Relaxed surfaces of V3Nb4Mn11 (P-3m1)

Miller indices refer to the conventional cell with roughly a = 5.0 Å, c = 11.6 Å. A slab's termination, or an adsorbate's site, needn't be the most stable one. Unless it was free, the lattice is the bulk crystal's, which may come from another functional.

A (0001) slab (11 Mn, 4 Nb and 3 V atoms, net moment 21.9 μB), relaxed in r2SCAN with the first 6 atoms held:
18
Lattice="5.011 0 0 -2.5055 4.3396 0 0 0 24.9107" pbc="T T F"
Mn 1.258 0.726 11.211
Mn 3.753 0.726 11.211
Mn 2.505 2.887 11.211
Mn 0 2.893 12.696
V 2.505 1.447 13.16
Nb 0 0 13.631
Mn 0 1.482 7.395
Mn -1.222 3.598 7.395
Mn 1.222 3.598 7.395
Nb 2.505 1.447 8.707
V 0 0 9.334
Nb 0 2.893 9.879
Mn -1.244 2.175 15.151
Mn 1.244 2.175 15.151
Mn 0 4.329 15.151
Nb 0 0 16.498
V 0 2.893 17.121
Mn 2.505 1.447 17.387

A (0001) slab (22 Mn, 8 Nb and 6 V atoms, net moment 39.1 μB), relaxed in r2SCAN:
36
Lattice="5.011 0 0 0 8.6792 0 0 0 26.3957" pbc="T T F"
V 0 8.598 7.422
Nb 0 2.952 8.206
Nb 2.505 7.209 8.204
Mn 1.246 0.719 9.295
Mn 3.765 0.719 9.295
Mn 2.505 2.906 9.261
Mn 1.266 5.064 9.288
Mn 3.745 5.064 9.288
Mn 0 7.234 9.315
Mn 0 2.878 10.791
Mn 2.505 7.251 10.807
V 2.505 1.452 11.263
V 0 5.784 11.26
Nb 0 0.003 11.713
Nb 2.505 4.341 11.711
Mn 2.505 0.005 13.209
Mn 1.253 2.17 13.198
Mn 3.758 2.17 13.198
Mn 0 4.335 13.187
Mn 1.253 6.509 13.198
Mn 3.758 6.509 13.198
Nb 2.505 4.337 14.683
Nb 0 8.678 14.685
V 0 2.888 15.132
V 2.505 7.235 15.135
Mn 2.505 1.462 15.605
Mn 0 5.768 15.589
Mn 0 1.434 17.134
Mn 1.259 3.62 17.101
Mn 3.752 3.62 17.101
Mn 2.505 5.785 17.081
Mn 1.239 7.954 17.108
Mn 3.772 7.954 17.108
Nb 2.505 1.387 18.19
Nb 0 5.81 18.192
V 2.505 4.421 18.974

A (10-10) slab (33 Mn, 12 Nb and 9 V atoms, net moment 66.2 μB), relaxed in r2SCAN with the first 18 atoms held:
54
Lattice="5.011 0 0 0 11.6157 0 0 0 27.0814" pbc="T T F"
Mn 1.253 5.808 11.73
Mn 3.758 5.808 11.73
Mn 0 9.705 12.447
V 2.505 3.859 12.453
Mn 2.505 8.22 12.453
Nb 2.505 11.046 12.453
Mn 1.258 1.911 13.173
Mn 3.753 1.911 13.173
V 0 0 13.899
Nb 0 4.33 13.899
Mn 2.505 5.808 13.899
Nb 0 7.285 13.899
Mn 1.258 9.705 14.626
Mn 3.753 9.705 14.626
Nb 2.505 0.57 15.346
Mn 2.505 3.396 15.346
V 2.505 7.756 15.346
Mn 0 1.911 15.352
Mn 1.263 6.229 7.351
Mn 3.748 6.229 7.351
V 0 3.992 7.93
Mn 2.505 9.373 7.868
Nb 0 10.903 8.222
Mn 0 8.27 8.511
Mn 1.224 1.932 8.75
Mn 3.787 1.932 8.75
Mn 0 5.684 9.535
V 2.505 11.562 9.465
Nb 2.505 4.338 9.563
Nb 2.505 7.322 9.667
Mn 1.255 9.731 10.284
Mn 3.756 9.731 10.284
Nb 0 0.573 11.006
Mn 2.505 1.926 10.972
Mn 0 3.384 11.029
V 0 7.749 11.08
Mn 1.248 5.819 16.086
Mn 3.763 5.819 16.086
V 0 3.867 16.767
Mn 0 8.234 16.782
Mn 2.505 9.674 16.814
Nb 0 11.038 16.784
Mn 1.255 1.905 17.519
Mn 3.756 1.905 17.519
Nb 2.505 4.333 18.136
Nb 2.505 7.314 18.171
V 2.505 0.026 18.309
Mn 0 5.902 18.33
Mn 1.222 9.654 19.022
Mn 3.789 9.654 19.022
Mn 0 3.381 19.401
Nb 0 0.655 19.547
V 0 7.672 19.765
Mn 2.505 2.099 19.867

A (10-11) slab (33 Mn, 12 Nb and 9 V atoms, net moment 66.4 μB), relaxed in r2SCAN with the first 18 atoms held:
54
Lattice="5.011 0 0 2.5055 12.3998 0 0 0 25.4716" pbc="T T F"
V 2.505 1.084 11.462
Mn 1.253 3.162 11.467
Mn 3.758 3.162 11.467
V 5.011 5.241 11.471
Mn 3.763 7.318 11.478
Mn 6.259 7.318 11.478
V 2.505 9.362 11.467
Mn 3.763 11.406 11.455
Mn 6.259 11.406 11.455
Nb 5.011 1.019 12.982
Mn 2.505 5.169 12.988
Nb 5.011 9.39 13.021
Mn 2.505 2.403 13.499
Mn 5.011 6.562 13.503
Mn 2.505 10.644 13.496
Nb 5.011 3.787 14.016
Nb 2.505 7.816 13.977
Mn 5.011 12.037 14.01
V 5.011 10.954 7.299
Mn 1.232 0.606 7.351
Mn 3.779 0.606 7.351
V 5.011 2.662 7.392
Mn 1.273 4.734 7.403
Mn 3.738 4.734 7.403
V 2.505 6.809 7.388
Mn 3.77 8.893 7.373
Mn 6.252 8.893 7.373
Nb 2.505 10.91 8.943
Nb 2.505 2.532 8.962
Mn 5.011 6.694 8.995
Mn 5.011 3.871 9.421
Mn 2.505 8.051 9.417
Mn 5.011 12.139 9.389
Nb 5.011 9.337 9.933
Mn 5.011 1.147 9.975
Nb 2.505 5.323 10.007
Mn 1.246 1.665 15.532
Mn 3.765 1.665 15.532
V 2.505 3.785 15.497
Mn 1.257 5.816 15.549
Mn 3.754 5.816 15.549
V 5.011 7.88 15.532
Mn 3.759 9.89 15.548
Mn 6.262 9.89 15.548
V 2.505 11.975 15.526
Mn 5.011 3.696 16.9
Nb 5.011 11.94 16.946
Nb 2.505 7.818 17.011
Mn 5.011 0.976 17.761
Nb 2.505 2.239 17.834
Mn 2.505 5.026 17.795
Mn 5.011 9.138 17.796
Mn 2.505 10.548 17.829
Nb 5.011 6.281 17.866

A (01-11) slab (33 Mn, 12 Nb and 9 V atoms, net moment 67.6 μB), relaxed in r2SCAN with the first 18 atoms held:
54
Lattice="5.011 0 0 -2.5055 12.3998 0 0 0 26.5117" pbc="T T F"
Nb 0 2.559 11.455
Mn -1.258 12.383 11.648
Mn 1.258 12.383 11.648
V 2.505 6.147 11.659
Nb 0 9.862 11.815
Mn 2.505 8.478 12.332
Nb 0 7.094 12.849
Mn 1.258 4.573 13.016
Mn 3.753 4.573 13.016
V 2.505 10.809 13.005
Nb 2.505 1.997 13.209
Mn 0 0.739 13.673
Mn 0 11.75 14.198
V 0 3.037 14.365
Mn -1.253 9.237 14.365
Mn 1.253 9.237 14.365
Mn 2.505 6.725 14.531
Mn 0 5.336 15.057
Mn -1.285 10.963 7.494
Mn 1.285 10.963 7.494
V 0 4.592 7.555
Nb 2.505 1.031 7.681
Nb 2.505 8.312 7.997
Mn 0 6.886 8.16
Nb 2.505 5.564 8.847
Mn 1.227 3.046 8.889
Mn 3.784 3.046 8.889
V 0 9.337 8.909
Nb 0 0.487 9.212
Mn 0 11.639 9.606
Mn 2.505 10.245 10.137
Mn -1.248 7.738 10.272
Mn 1.248 7.738 10.272
V 2.505 1.538 10.375
Mn 0 5.202 10.456
Mn 2.505 3.859 10.961
Nb 2.505 4.071 15.519
V 0 7.642 15.672
Mn 1.265 1.526 15.754
Mn 3.746 1.526 15.754
Nb 2.505 11.413 15.868
Mn 0 10.075 16.374
Nb 2.505 8.595 16.883
Mn 1.269 6.069 17.128
Mn 3.742 6.069 17.128
Nb 0 3.557 17.188
V 0 12.363 17.19
Mn 2.505 2.375 17.883
Mn 0 0.841 18.066
Mn 0 8.192 18.237
Mn -1.278 10.639 18.518
Mn 1.278 10.639 18.518
V 2.505 4.739 18.636
Mn 2.505 7.419 19.232

A (02-21) slab (55 Mn, 20 Nb and 15 V atoms, net moment 117.7 μB), relaxed in r2SCAN with the first 27 atoms held:
90
Lattice="5.011 0 0 -2.5055 23.6332 0 0 0 25.4423" pbc="T T F"
Nb 0 1.623 10.84
Mn 2.505 9.408 10.857
Nb 0 17.269 10.861
V 2.505 5.122 11.658
V 0 13.012 11.656
V 2.505 20.902 11.654
Nb 2.505 0.768 12.471
Nb 0 8.755 12.451
Mn 2.505 16.615 12.454
Mn 1.258 3.339 12.724
Mn 3.753 3.339 12.724
Mn 2.505 7.303 12.722
Mn 1.258 11.267 12.721
Mn 3.753 11.267 12.721
Mn 0 15.157 12.733
Mn -1.253 19.119 12.722
Mn 1.253 19.119 12.722
Mn 2.505 23.082 12.712
Nb 0 5.85 12.994
Nb 2.505 13.838 12.973
Mn 0 21.623 12.99
V 0 1.594 13.789
V 2.505 9.484 13.786
V 0 17.337 13.791
Mn 2.505 5.197 14.587
Nb 0 12.983 14.604
Nb 2.505 20.97 14.584
V 2.505 12.18 7.166
V 0 4.393 7.303
Mn 2.505 14.25 8.325
Mn 0 22.022 8.255
Nb 2.505 23.549 8.339
Mn 1.222 2.591 8.387
Mn 3.789 2.591 8.387
Mn 0 6.448 8.368
Nb 2.505 7.869 8.408
Mn 1.284 10.484 8.401
Mn 3.727 10.484 8.401
Mn 0 15.828 8.379
Mn -1.229 18.489 8.366
Mn 1.229 18.489 8.366
Nb 2.505 5.056 8.804
Nb 0 12.988 8.772
Mn 2.505 20.911 9.003
V 2.505 0.763 9.438
V 2.505 16.539 9.383
V 0 8.694 9.511
Mn 0 4.4 10.333
Nb 2.505 12.196 10.345
Nb 0 20.23 10.319
Mn -1.263 14.753 10.547
Mn 1.263 14.753 10.547
Mn 2.505 2.971 10.563
Mn 1.249 6.915 10.581
Mn 3.762 6.915 10.581
Mn 0 10.885 10.557
Mn 2.505 18.668 10.57
Mn -1.256 22.707 10.552
Mn 1.256 22.707 10.552
Mn 0 3.743 14.9
Mn 1.247 7.68 14.86
Mn 3.764 7.68 14.86
Mn 2.505 11.636 14.881
Mn -1.249 15.532 14.893
Mn 1.249 15.532 14.893
Mn 0 19.581 14.879
Mn -1.238 23.477 14.912
Mn 1.238 23.477 14.912
Nb 2.505 2.415 15.065
Mn 0 10.203 15.109
Nb 2.505 18.009 15.123
V 0 5.886 15.97
V 2.505 13.844 16.009
V 0 21.715 16.096
Mn 0 17.329 16.439
Nb 0 1.605 16.559
Nb 2.505 9.533 16.643
Nb 2.505 6.758 17.031
Mn 1.279 4.045 17.126
Mn 3.732 4.045 17.126
Mn 0 8.145 17.075
Mn -1.223 12.011 17.059
Mn 1.223 12.011 17.059
Nb 0 14.692 17.105
Mn -1.275 19.745 17.085
Mn 1.275 19.745 17.085
Mn 2.505 22.389 17.067
Mn 2.505 0.473 17.175
Mn 2.505 16.219 17.189
V 0 10.199 18.136

A (11-20) slab (55 Mn, 20 Nb and 15 V atoms, net moment 109.1 μB), relaxed in r2SCAN with the first 36 atoms held:
90
Lattice="8.6792 0 0 0 11.6157 0 0 0 26.0597" pbc="T T F"
V 4.34 0 11.153
Nb 7.233 0.57 11.153
Mn 2.887 1.911 11.153
Mn 7.233 3.396 11.153
V 1.447 3.859 11.153
Nb 4.34 4.33 11.153
Mn 0 5.808 11.153
Nb 4.34 7.285 11.153
V 7.233 7.756 11.153
Mn 1.447 8.22 11.153
Mn 5.792 9.705 11.153
Nb 1.447 11.046 11.153
Mn 0.726 1.911 12.401
Mn 5.066 1.911 12.411
Mn 2.17 5.808 12.406
Mn 6.509 5.808 12.406
Mn 3.613 9.705 12.411
Mn 7.953 9.705 12.401
V 0 0 13.659
Nb 2.893 0.57 13.659
Mn 7.227 1.911 13.659
Mn 2.893 3.396 13.659
V 5.786 3.859 13.659
Nb 0 4.33 13.659
Mn 4.34 5.808 13.659
Nb 0 7.285 13.659
V 2.893 7.756 13.659
Mn 5.786 8.22 13.659
Mn 1.452 9.705 13.659
Nb 5.786 11.046 13.659
Mn 0.726 1.911 14.917
Mn 5.066 1.911 14.906
Mn 2.17 5.808 14.912
Mn 6.509 5.808 14.912
Mn 3.613 9.705 14.906
Mn 7.953 9.705 14.917
Mn 4.725 1.662 7.174
Mn 1.061 2.181 7.196
Mn 1.719 5.663 7.214
Mn 6.96 5.953 7.214
Mn 7.618 9.434 7.196
Mn 3.954 9.953 7.174
V 0 0 8.43
V 5.741 3.845 8.445
V 2.938 7.771 8.445
Mn 7.228 1.927 8.475
Mn 4.34 5.808 8.459
Mn 1.451 9.688 8.475
Nb 2.885 0.542 8.756
Mn 2.919 3.381 8.82
Nb 0.016 4.28 8.79
Nb 8.663 7.335 8.79
Mn 5.76 8.234 8.82
Nb 5.794 11.074 8.756
Mn 0.71 1.872 9.836
Mn 5.073 1.95 9.825
Mn 6.498 5.76 9.835
Mn 2.181 5.856 9.835
Mn 3.606 9.665 9.825
Mn 7.97 9.744 9.836
V 4.34 0 16.093
Mn 2.894 1.901 16.128
V 1.478 3.856 16.101
Nb 4.352 4.307 16.138
Mn 0 5.808 16.11
Nb 4.327 7.309 16.138
V 7.201 7.76 16.101
Mn 5.785 9.715 16.128
Nb 7.248 0.559 16.15
Mn 7.248 3.381 16.153
Mn 1.432 8.235 16.153
Nb 1.431 11.057 16.15
Mn 0.762 1.924 17.487
Mn 5.045 1.888 17.472
Mn 6.591 5.686 17.506
Mn 2.088 5.929 17.506
Mn 3.634 9.727 17.472
Mn 7.917 9.692 17.487
Mn 2.894 3.42 18.391
Mn 5.785 8.195 18.391
Nb 2.922 0.607 18.492
Nb 0.011 4.302 18.459
Nb 8.668 7.313 18.459
Nb 5.757 11.009 18.492
Mn 7.222 1.896 18.697
Mn 4.34 5.808 18.668
Mn 1.458 9.72 18.697
V 0 0 18.831
V 5.662 3.767 18.822
V 3.018 7.849 18.822

A (10-12) slab (44 Mn, 16 Nb and 12 V atoms, net moment 87.5 μB), relaxed in r2SCAN with the first 27 atoms held:
72
Lattice="5.011 0 0 0 14.5001 0 0 0 28.3629" pbc="T T F"
Mn 2.505 2.256 11.713
Mn 1.248 8.673 11.99
Mn 3.763 8.673 11.99
Nb 0 0.641 12.313
Mn 0 3.449 12.597
V 0 10.665 12.58
Nb 0 6.298 12.928
Mn 1.253 12.659 13.166
Mn 3.758 12.659 13.166
Nb 2.505 4.519 13.405
Mn 2.505 7.369 13.735
V 2.505 0.152 13.753
Nb 2.505 10.176 14.02
Mn 1.258 2.145 14.343
Mn 3.753 2.145 14.343
Mn 0 8.562 14.62
V 0 4.11 14.905
Mn 0 11.36 14.905
Mn 0 14.158 15.19
Mn 1.258 6.075 15.467
Mn 3.753 6.075 15.467
Nb 2.505 12.544 15.789
Mn 2.505 0.851 16.074
V 2.505 8.068 16.056
Nb 2.505 3.701 16.404
Mn 1.253 10.061 16.643
Mn 3.758 10.061 16.643
Mn 1.24 7.291 7.367
Mn 3.771 7.291 7.367
Mn 0 2.173 7.762
V 0 9.356 7.79
Mn 0 13.718 7.862
Mn 0 4.827 8.452
Mn 1.268 11.36 8.484
Mn 3.743 11.36 8.484
Nb 2.505 3.309 8.922
V 2.505 13.425 8.91
Mn 2.505 5.997 9.096
Nb 2.505 8.872 9.414
Mn 1.236 0.82 9.685
Mn 3.775 0.82 9.685
Nb 0 7.107 9.931
Mn 0 9.909 10.175
V 0 2.774 10.291
Nb 0 12.734 10.547
Mn 1.26 4.728 10.888
Mn 3.75 4.728 10.888
Mn 2.505 11.139 11.14
V 2.505 6.72 11.433
Mn 2.505 13.919 11.375
Nb 0 1.928 16.878
Mn 0 4.781 17.216
V 0 12.073 17.239
Nb 0 7.597 17.487
Mn 1.246 14.046 17.877
Mn 3.765 14.046 17.877
Mn 2.505 5.983 18.084
V 2.505 1.543 18.391
Mn 2.505 8.881 18.49
Mn 2.505 11.613 18.486
Mn 1.263 3.503 18.989
Mn 3.748 3.503 18.989
Nb 0 9.94 19.07
V 0 5.48 19.507
Nb 0 1.027 19.754
Mn 0 12.537 19.828
Mn 1.269 7.477 20.198
Mn 3.742 7.477 20.198
Nb 2.505 13.713 20.167
V 2.505 10.233 20.444
Nb 2.505 5.013 20.708
Mn 2.505 1.984 20.851

A (20-21) slab (55 Mn, 20 Nb and 15 V atoms, net moment 114.4 μB), relaxed in r2SCAN with the first 36 atoms held:
90
Lattice="5.011 0 0 2.5055 23.6332 0 0 0 26.4236" pbc="T T F"
Mn 1.258 0.418 11.205
Mn 3.753 0.418 11.205
Mn 2.505 12.233 11.214
Mn 5.011 13.694 11.481
V 2.505 22.039 11.568
Mn 2.505 6.752 11.656
Mn 5.011 8.213 11.923
Mn 3.763 20.028 11.931
Mn 6.259 20.028 11.931
Nb 2.505 9.53 12.175
V 5.011 17.98 12.282
Nb 5.011 2.663 12.364
Mn 2.505 4.115 12.635
Mn 3.758 15.932 12.635
Mn 6.264 15.932 12.635
Nb 5.011 5.568 12.906
V 2.505 13.884 12.988
Nb 5.011 22.334 13.095
Mn 5.011 0.018 13.347
Mn 1.258 11.836 13.338
Mn 3.753 11.836 13.338
Mn 2.505 1.479 13.614
V 5.011 9.824 13.701
Mn 2.505 18.17 13.789
Mn 1.258 7.813 14.064
Mn 3.753 7.813 14.064
Mn 5.011 19.631 14.056
Nb 2.505 20.948 14.308
V 2.505 5.765 14.415
Nb 5.011 14.081 14.496
Mn 1.253 3.717 14.768
Mn 3.758 3.717 14.768
Mn 2.505 15.534 14.768
Nb 5.011 16.986 15.039
V 5.011 1.669 15.121
Nb 2.505 10.119 15.228
Mn 2.505 8.816 7.449
Mn 5.011 7.504 7.691
Nb 5.011 10.207 8.038
Mn 5.011 4.771 8.192
Nb 2.505 3.506 8.347
V 5.011 14.802 8.695
Nb 2.505 6.331 8.751
Mn 2.505 0.795 8.862
Mn 3.788 12.694 9.043
Mn 6.234 12.694 9.043
Nb 2.505 23.197 8.995
V 2.505 10.603 9.361
Mn 5.011 2.258 9.511
Mn 2.505 20.413 9.574
Mn 1.254 8.609 9.793
Mn 3.756 8.609 9.793
Mn 5.011 18.993 9.767
Nb 5.011 21.818 10.11
V 5.011 6.536 10.165
Nb 2.505 14.847 10.301
Mn 5.011 16.28 10.412
Mn 1.247 4.489 10.51
Mn 3.764 4.489 10.51
V 2.505 2.412 10.911
Nb 2.505 17.766 10.875
Nb 5.011 10.918 10.971
Mn 5.011 11.467 15.513
Mn 3.76 23.224 15.463
Mn 6.262 23.224 15.463
Mn 2.505 12.878 15.714
Mn 5.011 5.945 15.879
V 5.011 21.284 15.911
Mn 2.505 7.408 16.243
Mn 3.733 19.245 16.227
Mn 6.289 19.245 16.227
Nb 2.505 1.81 16.534
Nb 5.011 8.698 16.461
V 2.505 17.198 16.592
Mn 3.776 15.112 16.921
Mn 6.246 15.112 16.921
Mn 5.011 3.404 16.96
Nb 2.505 4.701 17.144
V 5.011 13.032 17.314
Nb 2.505 21.652 17.268
Mn 5.011 0.648 17.492
Mn 1.264 10.946 17.673
Mn 3.747 10.946 17.673
Mn 5.011 23.09 17.905
V 2.505 8.894 18.112
Mn 1.23 6.801 18.405
Mn 3.781 6.801 18.405
V 5.011 4.656 18.889
Mn 1.263 2.401 19.012
Mn 3.748 2.401 19.012

A (10-14) slab (55 Mn, 20 Nb and 15 V atoms, net moment 114.4 μB), relaxed in r2SCAN with the first 36 atoms held:
90
Lattice="5.011 0 0 0 20.8864 0 0 0 25.7294" pbc="T T F"
Mn 2.505 2.709 11.064
V 0 6.202 11.071
Mn 2.505 9.69 11.081
V 0 13.178 11.092
Mn 2.505 16.671 11.099
V 0 20.133 11.081
Nb 0 17.412 12.217
Mn 1.258 0.913 12.266
Mn 3.753 0.913 12.266
Mn 0 3.54 12.295
Nb 2.505 5.262 12.267
Mn 1.253 7.887 12.288
Mn 3.758 7.887 12.288
Nb 0 10.512 12.309
Mn 2.505 12.234 12.282
Mn 1.248 14.86 12.311
Mn 3.763 14.86 12.311
Nb 2.505 19.248 12.359
V 2.505 2.595 13.485
Mn 0 6.083 13.495
V 2.505 9.571 13.505
Mn 0 13.064 13.513
V 2.505 16.526 13.495
Mn 0 19.989 13.477
Nb 2.505 13.805 14.63
Nb 0 1.655 14.68
Mn 1.253 4.28 14.702
Mn 3.758 4.28 14.702
Nb 2.505 6.905 14.723
Mn 0 8.627 14.695
Mn 1.258 11.254 14.724
Mn 3.753 11.254 14.724
Mn 1.248 18.193 14.679
Mn 3.763 18.193 14.679
Mn 2.505 20.819 14.708
Nb 0 15.641 14.773
Mn 1.264 8.066 7.346
Mn 3.747 8.066 7.346
Mn 1.257 15.165 7.341
Mn 3.754 15.165 7.341
Mn 1.236 1.24 7.388
Mn 3.775 1.24 7.388
Nb 0 3.833 7.568
Nb 2.505 5.527 7.634
Mn 0 10.72 7.636
Mn 2.505 19.331 7.644
Nb 2.505 12.482 7.653
Nb 0 17.783 7.662
V 2.505 2.94 8.591
Mn 0 6.251 8.587
V 2.505 9.769 8.59
Mn 0 13.297 8.589
Mn 0 20.275 8.618
V 2.505 16.791 8.681
Nb 2.505 0.149 9.789
Nb 0 8.838 9.838
Nb 0 1.988 9.946
Mn 1.248 4.511 9.904
Mn 3.763 4.511 9.904
Mn 2.505 7.098 9.88
Mn 1.254 11.474 9.874
Mn 3.757 11.474 9.874
Nb 2.505 14.11 9.921
Mn 0 15.849 9.888
Mn 1.25 18.438 9.887
Mn 3.761 18.438 9.887
V 0 19.865 15.923
Mn 2.505 2.513 16.004
V 0 5.942 15.996
Mn 2.505 9.45 15.991
V 0 12.897 15.952
Mn 2.505 16.391 15.985
Nb 0 3.251 16.948
Mn 2.505 5.031 16.97
Nb 0 10.142 16.953
Nb 2.505 12.004 17.047
Mn 0 17.159 17.021
Nb 2.505 18.952 16.985
Mn 1.274 0.653 17.194
Mn 3.737 0.653 17.194
Mn 1.262 14.539 17.187
Mn 3.749 14.539 17.187
Mn 1.257 7.617 17.26
Mn 3.753 7.617 17.26
V 2.505 2.861 18.294
V 2.505 16.529 18.35
V 2.505 9.559 18.378
Mn 0 5.386 18.523
Mn 0 12.384 18.485
Mn 0 19.435 18.47

A (11-22) slab (55 Mn, 20 Nb and 15 V atoms, net moment 111.1 μB), relaxed in r2SCAN with the first 33 atoms held:
90
Lattice="8.6792 0 0 0 12.6504 0 0 0 26.1196" pbc="T T F"
Nb 4.34 0.999 11.017
Mn 0.726 10.933 11.204
Mn 5.066 10.929 11.214
Nb 5.786 8.157 11.377
Mn 0 2.355 11.602
V 0 8.681 11.602
Nb 2.893 9.204 11.828
Mn 3.613 6.432 11.991
Mn 7.953 6.428 12
Nb 4.34 3.712 12.188
V 7.233 4.144 12.374
Mn 7.227 10.435 12.359
Mn 1.447 4.57 12.558
Mn 2.17 1.859 12.753
Mn 6.509 1.859 12.753
Mn 2.893 11.799 12.947
Mn 5.792 5.934 13.146
V 5.786 12.224 13.131
Nb 0 0.006 13.318
Mn 0.726 9.937 13.514
Mn 5.066 9.941 13.505
Nb 1.447 7.165 13.677
Mn 4.34 1.363 13.903
V 4.34 7.688 13.903
Nb 7.233 8.211 14.129
Mn 3.613 5.436 14.301
Mn 7.953 5.44 14.292
Nb 0 2.72 14.488
V 2.893 3.152 14.675
Mn 2.887 9.443 14.66
Mn 5.786 3.578 14.858
Mn 2.17 0.867 15.053
Mn 6.509 0.867 15.053
Mn 3.343 8.288 7.164
Mn 8.289 8.83 7.322
Mn 7.267 12.399 7.507
V 7.513 6.225 7.591
Nb 4.38 5.677 7.755
Mn 1.891 3.859 7.968
Mn 6.744 3.94 8.049
Mn 1.5 6.584 8.208
V 5.691 1.662 8.363
Mn 5.838 7.887 8.353
Mn 2.868 1.139 8.547
Mn 0.727 11.799 8.74
Nb 8.647 1.897 8.878
Mn 5.1 12.052 8.88
Mn 4.314 3.439 9.217
Nb 1.494 9.123 9.219
V 4.347 9.723 9.179
Mn 3.677 7.417 9.649
Mn 7.974 7.425 9.606
Nb 7.247 10.21 9.554
Nb 0.001 4.739 9.958
V 2.85 5.137 10.097
Mn 2.907 11.411 10.107
Mn 5.802 5.584 10.248
Mn 6.494 2.818 10.39
Mn 2.145 2.879 10.439
Mn 7.253 0.131 10.656
V 1.452 0.523 10.854
Mn 1.463 6.938 10.877
Mn 7.229 10.782 15.238
Mn 1.44 4.945 15.425
V 1.478 11.231 15.376
Nb 4.332 11.649 15.588
Mn 5.082 8.962 15.85
Mn 0.735 8.99 15.862
Nb 5.794 6.179 16.006
Mn 8.667 0.33 16.142
V 8.677 6.747 16.168
Nb 2.887 7.19 16.352
Mn 7.948 4.387 16.61
Nb 4.335 1.732 16.742
Mn 3.596 4.433 16.686
Mn 1.461 2.597 16.892
V 7.395 2.104 17.135
Mn 7.259 8.465 17.104
Mn 2.905 9.863 17.349
Mn 6.482 12.412 17.398
Mn 2.106 12.6 17.477
Nb 0.027 10.632 17.746
V 5.74 10.184 17.837
Mn 5.781 3.948 17.893
Nb 1.257 5.024 18.016
Mn 4.818 7.918 18.228
Mn 1.01 7.852 18.312
Nb 7.175 6.366 18.489
V 4.095 5.667 18.611
Mn 4.27 12 18.682

A (01-12) slab (44 Mn, 16 Nb and 12 V atoms, net moment 88.1 μB), relaxed in r2SCAN with the first 27 atoms held:
72
Lattice="5.011 0 0 0 14.5001 0 0 0 27.8445" pbc="T T F"
Mn 2.505 0.198 11.731
V 2.505 12.274 11.743
V 2.505 2.598 11.751
Mn 2.505 4.997 11.771
V 2.505 7.421 11.758
Mn 2.505 9.848 11.751
Nb 0 3.92 12.569
Nb 0 8.664 12.635
Mn 0 13.512 12.625
Mn 1.248 1.502 13.476
Mn 3.763 1.502 13.476
Mn 1.258 6.291 13.502
Mn 3.753 6.291 13.502
Mn 1.253 11.146 13.489
Mn 3.758 11.146 13.489
Nb 2.505 13.629 14.343
Nb 2.505 3.873 14.409
Mn 2.505 8.781 14.353
V 0 0.372 15.22
Mn 0 2.795 15.207
V 0 5.195 15.227
Mn 0 7.595 15.247
V 0 10.018 15.235
Mn 0 12.445 15.227
Nb 2.505 6.517 16.045
Mn 2.505 1.609 16.101
Nb 2.505 11.261 16.112
Mn 2.505 3.675 7.598
Nb 2.505 8.446 7.726
Nb 2.505 12.897 7.693
Mn 0 2.358 8.133
Mn 0 7.236 8.172
V 0 9.693 8.178
Mn 0 12.032 8.164
V 0 14.442 8.164
V 0 4.839 8.252
Nb 2.505 1.316 9.168
Nb 2.505 6.144 9.208
Mn 2.505 10.897 9.269
Mn 1.242 3.703 9.982
Mn 3.769 3.703 9.982
Mn 1.239 8.583 10.015
Mn 3.772 8.583 10.015
Mn 1.251 13.411 9.951
Mn 3.76 13.411 9.951
Nb 0 1.276 10.926
Mn 0 6.198 10.872
Nb 0 11.035 10.884
Mn 1.264 4.078 16.979
Mn 3.747 4.078 16.979
Mn 1.25 8.889 17.001
Mn 3.761 8.889 17.001
Mn 1.252 13.739 16.955
Mn 3.759 13.739 16.955
Nb 0 1.723 17.769
Mn 0 11.383 17.8
Nb 0 6.453 17.917
Mn 2.505 0.572 18.652
Mn 2.505 5.441 18.733
V 2.505 12.646 18.737
V 2.505 2.988 18.817
V 2.505 7.859 18.779
Mn 2.505 10.269 18.751
Mn 0 4.105 19.419
Nb 0 9.242 19.48
Nb 0 13.83 19.479
Mn 1.208 1.711 20.548
Mn 3.803 1.711 20.548
Mn 1.218 6.864 20.594
Mn 3.793 6.864 20.594
Mn 1.202 11.565 20.609
Mn 3.809 11.565 20.609
